Relaxed surfaces of GeZr2N4 (Fd-3m)

Miller indices refer to the conventional cell with roughly a = 8.8 Å. A slab's termination, or an adsorbate's site, needn't be the most stable one. Unless it was free, the lattice is the bulk crystal's, which may come from another functional.

A (311) slab (8 Ge, 32 N and 16 Zr atoms), relaxed in r2SCAN with the first 23 atoms held:
56
Lattice="6.2705 0 0 -3.1353 10.3985 0 0 0 25.6897" pbc="T T F"
Zr 1.568 2.363 10.845
Zr 0 7.563 10.845
Zr 3.135 7.563 10.845
Ge 4.703 0.473 11.179
N 0.013 3.777 11.521
N 3.123 3.777 11.521
N -1.568 8.973 11.5
N 1.568 8.965 11.516
Zr 1.568 5.199 12.182
N 1.568 1.433 12.848
N 0.013 6.621 12.842
N 3.123 6.621 12.842
N 4.703 1.426 12.864
Ge -1.568 9.926 13.184
Zr 0 2.836 13.519
Zr 3.135 2.836 13.519
Zr 1.568 8.035 13.519
Ge -1.568 6.145 13.853
N 1.568 4.246 14.174
N 4.703 4.239 14.19
N 0.013 9.449 14.195
N 3.123 9.449 14.195
Zr 4.703 0.473 14.856
Ge 1.591 9.142 7.429
N 4.699 0.592 7.53
N 1.57 0.713 7.749
Zr -0.07 1.868 8.239
Zr 3.198 1.883 8.243
Zr -1.518 6.946 8.241
Ge 1.232 5.137 8.705
N 3.325 8.265 8.738
N 4.714 3.365 8.844
N -0.162 8.283 8.77
N 1.572 3.33 8.858
Zr -1.571 9.885 9.365
N -0.014 0.925 10.142
N 3.15 0.932 10.142
N -1.554 6.109 10.103
N 1.575 6.166 10.283
Ge 4.688 4.193 10.487
N -1.63 7.082 15.543
N -0.029 1.964 15.581
N 3.165 1.962 15.575
N 1.523 7.132 15.618
Ge 1.516 5.234 15.865
Ge 1.57 1.228 16.105
Zr 4.719 3.428 16.143
Zr -0.063 8.633 16.102
Zr 3.114 8.626 16.25
N 1.499 9.799 16.607
N 3.142 4.789 16.813
N -0.098 4.859 16.845
N -1.584 9.988 16.775
Zr -1.698 6.044 17.351
N 3.491 7.863 18.48
N 3.794 7.116 19.312

A (311) slab (8 Ge, 32 N and 16 Zr atoms), relaxed in r2SCAN with the first 23 atoms held:
56
Lattice="6.2705 0 0 -3.1353 10.3985 0 0 0 25.0347" pbc="T T F"
N 0.013 0.949 10.834
N 3.123 0.949 10.834
N -1.568 6.16 10.84
N 1.568 6.152 10.856
Ge 4.703 4.254 11.176
Zr 1.568 2.363 11.511
Zr 0 7.563 11.511
Zr 3.135 7.563 11.511
Ge 4.703 0.473 11.845
N 0.013 3.777 12.187
N 3.123 3.777 12.187
N -1.568 8.973 12.166
N 1.568 8.965 12.182
Zr 1.568 5.199 12.848
N 1.568 1.433 13.513
N 4.703 1.426 13.529
N 0.013 6.621 13.508
N 3.123 6.621 13.508
Ge -1.568 9.926 13.85
Zr 0 2.836 14.184
Zr 3.135 2.836 14.184
Zr 1.568 8.035 14.184
Ge -1.568 6.145 14.519
Zr 4.703 4.376 7.687
N 4.703 0.448 8.203
N -0.059 5.565 8.164
N 3.194 5.565 8.164
N 1.568 0.61 8.397
Zr -0.009 1.749 8.915
Zr 3.145 1.749 8.915
Zr -1.568 6.987 8.906
Ge 1.568 9.183 8.872
Ge 1.568 5.166 9.189
N 1.568 3.27 9.369
N 4.703 3.346 9.416
N -0.034 8.449 9.405
N 3.169 8.449 9.405
Zr -1.568 9.889 10.173
N 1.568 4.221 14.723
N 4.703 4.245 14.827
N -0.008 9.45 14.858
N 3.143 9.45 14.858
Zr 4.703 0.508 15.708
N -1.568 7.124 16.073
N 1.568 7.14 16.106
N -0.01 1.942 16.216
N 3.145 1.942 16.216
Ge 1.568 5.284 16.438
Ge 1.568 1.181 16.761
Zr -0.055 8.486 16.789
Zr 3.191 8.486 16.789
Zr 4.703 3.839 16.951
N 0.06 4.898 17.347
N 3.076 4.898 17.347
N 1.568 9.668 17.288
N -1.568 9.895 17.396

A (100) slab (12 Ge, 48 N and 24 Zr atoms), relaxed in r2SCAN:
84
Lattice="8.8679 0 0 0 8.8679 0 0 0 28.3018" pbc="T T F"
N 8.778 0.094 8.53
N 2.307 6.557 8.53
N 6.864 2.009 8.733
N 2.18 2.235 8.663
Zr 0.039 2.302 8.653
Zr 2.178 4.349 8.653
N 0.037 4.416 8.663
N 4.221 4.642 8.733
Zr 4.514 6.691 8.66
N 6.632 6.687 8.659
N 4.453 8.832 8.659
Zr 6.571 8.828 8.66
Ge 1.108 7.759 8.927
Ge 3.35 1.128 9.578
Ge 7.735 5.523 9.578
N 0.12 6.77 10.617
N 2.097 8.749 10.617
Zr 6.618 2.259 10.689
Zr 4.466 4.392 10.689
N 6.628 0.003 10.829
N 4.422 2.205 10.836
N 0.001 2.252 10.84
N 2.216 4.399 10.84
N 6.663 4.446 10.836
N 4.457 6.648 10.829
Zr 8.756 0.131 11.031
Zr 2.329 6.52 11.031
Ge 1.108 3.325 11.945
Ge 5.542 7.759 11.934
Zr 4.475 2.208 12.975
Zr 6.61 4.442 12.975
N 6.704 6.658 13.019
N 4.381 8.861 13.019
N 8.853 0.001 13.08
N 2.199 2.18 13.081
N 6.623 2.232 13.06
N 4.462 4.419 13.06
N 0.018 4.471 13.081
N 2.231 6.65 13.08
Zr 8.823 6.661 13.089
Zr 2.262 8.858 13.089
Ge 7.689 1.108 14.151
Ge 3.396 5.542 14.151
N 2.199 0.037 15.22
Zr 2.262 2.227 15.213
N 8.853 2.216 15.222
N 2.231 4.435 15.222
Zr 8.823 4.424 15.213
N 0.018 6.614 15.22
N 4.462 6.666 15.242
N 6.623 8.853 15.242
Zr 4.475 0.008 15.327
N 4.381 2.224 15.282
N 6.704 4.427 15.282
Zr 6.61 6.642 15.327
Ge 5.542 3.325 16.368
Ge 1.108 7.759 16.357
Zr 8.756 2.086 17.271
Zr 2.329 4.565 17.271
N 4.422 0.012 17.466
N 6.628 2.214 17.473
N 4.457 4.437 17.473
N 6.663 6.639 17.466
N 2.216 6.686 17.462
N 0.001 8.833 17.462
Zr 4.466 6.693 17.613
Zr 6.618 8.826 17.613
N 2.097 2.336 17.685
N 0.12 4.315 17.685
Ge 3.35 1.089 18.724
Ge 7.735 5.562 18.724
Ge 1.108 3.325 19.375
N 6.864 0.208 19.569
N 4.453 2.253 19.643
Zr 6.571 2.257 19.641
Zr 4.514 4.394 19.641
N 6.632 4.398 19.643
N 4.221 6.443 19.569
N 0.037 6.668 19.639
Zr 2.178 6.736 19.649
Zr 0.039 8.783 19.649
N 2.18 8.85 19.639
N 8.778 2.123 19.772
N 2.307 4.528 19.772

A (210) slab (12 Ge, 48 N and 24 Zr atoms), relaxed in r2SCAN with the first 34 atoms held:
84
Lattice="8.8679 0 0 -4.4339 9.9146 0 0 0 26.9134" pbc="T T F"
Zr 0 0.991 11.47
N 2.208 1.003 11.466
N 6.66 0.98 11.474
Zr -2.217 5.949 11.47
N -0.009 5.945 11.458
N 4.443 5.953 11.482
Ge -1.108 9.419 11.966
N 0.009 2.97 12.449
Zr 2.217 2.974 12.461
N 4.425 2.978 12.473
N -2.226 7.92 12.465
N 2.226 7.944 12.457
Zr 4.434 7.932 12.461
Ge 1.108 6.444 12.957
N 6.642 4.969 13.449
N 4.425 9.911 13.441
N 4.443 0.004 13.465
Zr 6.651 0 13.453
N 2.226 4.945 13.457
Zr 4.434 4.957 13.453
Ge -1.108 3.47 13.948
N 2.226 1.995 14.44
Zr 4.434 1.983 14.444
N 6.642 1.971 14.448
Zr -2.217 6.94 14.444
N 4.443 6.936 14.432
N -0.009 6.944 14.456
Ge 1.108 0.496 14.94
N 0.009 3.97 15.448
Zr 2.217 3.966 15.436
N 4.425 3.962 15.424
N -2.208 8.911 15.44
Zr 0 8.923 15.436
N 2.208 8.935 15.432
N 3.088 1.806 7.431
N 6.535 3.003 7.48
Zr 4.463 3.2 7.588
N 6.508 0.091 8.435
Ge 7.355 1.666 8.36
Zr 4.364 0.256 8.552
N 4.348 4.947 8.558
Zr 6.616 4.914 8.573
N -0.231 5.074 8.704
N -2.158 9.71 8.725
Zr 2.116 1.901 9.232
N -0.041 1.979 9.415
N 4.47 2.064 9.535
N -2.212 6.87 9.479
Zr 0.138 6.851 9.605
N 2.205 6.907 9.626
Ge -3.019 8.465 9.553
Ge 3.283 5.428 9.99
Zr 2.252 8.876 10.278
N 2.166 3.887 10.43
Zr 0.027 3.963 10.438
N 0.041 8.984 10.393
N 6.632 3.972 10.452
N 4.404 8.934 10.538
Ge 5.534 2.475 11.037
Ge 3.384 7.483 15.916
N 4.52 0.964 16.347
Zr 6.673 1.031 16.353
N 0.039 1.025 16.486
Zr -0.024 5.923 16.478
N -2.191 6.014 16.474
N 2.306 5.994 16.463
Ge 5.52 4.515 16.887
N -0.123 7.941 17.381
N 4.399 8.013 17.407
Zr -2.323 8.055 17.363
N 6.589 2.992 17.568
N 2.332 3.131 17.56
Zr 0.061 3.056 17.659
Ge 3.356 1.411 17.953
Zr 0.036 0.043 18.346
N 2.114 0.011 18.336
N 0.448 4.986 18.306
Zr 2.437 5.091 18.301
N 6.542 0.047 18.446
Ge 1.302 8.252 18.563
N -0.413 1.902 19.333
Zr 6.465 1.912 19.294
N 4.274 4.339 19.496
N 4.842 3.426 19.893

A (310) slab (16 Ge, 64 N and 32 Zr atoms), relaxed in r2SCAN with the first 42 atoms held:
112
Lattice="8.8679 0 0 0 14.0214 0 0 0 25.5329" pbc="T T F"
Ge 5.542 2.804 11.011
N 4.443 6.315 11.022
Zr 6.651 6.31 11.011
N 8.859 6.304 11
Ge 7.759 9.815 11.011
N 4.443 13.315 11
Zr 6.651 13.32 11.011
N 8.859 13.326 11.022
Zr 0 1.402 11.712
N 2.208 1.413 11.706
N 6.66 1.391 11.718
N 2.226 8.424 11.706
Zr 4.434 8.413 11.712
N 6.642 8.402 11.718
Ge 3.325 0 12.413
N 0.009 3.5 12.402
Zr 2.217 3.505 12.413
N 4.425 3.511 12.424
Ge 1.108 7.011 12.413
N 0.009 10.522 12.424
Zr 2.217 10.516 12.413
N 4.425 10.51 12.402
N 2.226 5.597 13.12
Zr 4.434 5.609 13.114
N 6.642 5.62 13.109
Zr 0 12.619 13.114
N 2.208 12.608 13.12
N 6.66 12.63 13.109
N 4.443 0.707 13.826
Zr 6.651 0.701 13.815
N 8.859 0.695 13.804
Ge 7.759 4.206 13.815
N 4.443 7.706 13.804
Zr 6.651 7.712 13.815
N 8.859 7.717 13.826
Ge 5.542 11.217 13.815
N 2.226 2.816 14.511
Zr 4.434 2.804 14.516
N 6.642 2.793 14.522
Zr 0 9.815 14.516
N 2.208 9.826 14.511
N 6.66 9.804 14.522
N 6.59 2.789 7.525
N 6.712 9.8 7.525
N 3.122 1.501 7.602
N 1.312 8.511 7.602
Zr 4.514 2.909 7.668
Zr 8.788 9.92 7.668
N 4.374 4.822 8.307
Zr 6.619 4.901 8.257
N 8.641 5.047 8.347
N 0.06 11.833 8.307
Zr 6.682 11.912 8.257
N 4.661 12.058 8.347
Ge 7.441 1.601 8.559
Ge 5.86 8.612 8.559
Zr 0.207 7 8.807
N 6.654 7.008 8.83
Zr 4.227 14.01 8.807
N 6.648 14.018 8.83
N 2.214 6.815 9.322
N 2.22 13.826 9.322
Zr 2.176 1.907 9.446
Zr 2.258 8.918 9.446
N 8.867 2.099 9.581
N 4.435 9.11 9.581
N 4.5 2.107 9.656
Ge 3.334 5.456 9.689
N 8.802 9.117 9.656
Ge 1.1 12.467 9.689
Zr 0.066 4.272 10.227
Zr 4.368 11.282 10.227
N 2.204 4.035 10.322
N 6.658 4.23 10.275
N 2.23 11.046 10.322
N 6.644 11.24 10.275
Zr 2.098 4.954 15.087
Zr 2.336 11.965 15.087
Ge 1.071 1.468 15.201
Ge 3.363 8.478 15.201
N 4.456 4.823 15.331
N 0.005 4.962 15.305
N 8.846 11.834 15.331
N 4.429 11.972 15.305
N 2.138 0.063 15.937
N 2.296 7.074 15.937
N 6.584 0.092 16.045
N 6.718 7.103 16.045
Zr 4.399 0.144 16.148
Zr 0.035 7.155 16.148
Zr 6.897 2.244 16.537
Zr 6.405 9.254 16.537
Ge 5.855 5.605 16.644
Ge 7.447 12.616 16.644
N 0.12 2.153 16.668
N 4.614 2.224 16.708
N 4.314 9.164 16.668
N 8.687 9.235 16.708
Ge 3.994 3.89 17.182
N 6.907 4.188 17.221
Ge 0.44 10.901 17.182
N 6.395 11.198 17.221
Zr 0.106 4.274 17.335
N 2.255 4.366 17.287
Zr 4.328 11.284 17.335
N 2.179 11.377 17.287
Zr 2.581 6.425 17.83
Zr 1.853 13.436 17.83
N 4.566 5.488 17.984
N 0.542 6.276 17.952
N 8.736 12.499 17.984
N 3.892 13.287 17.952
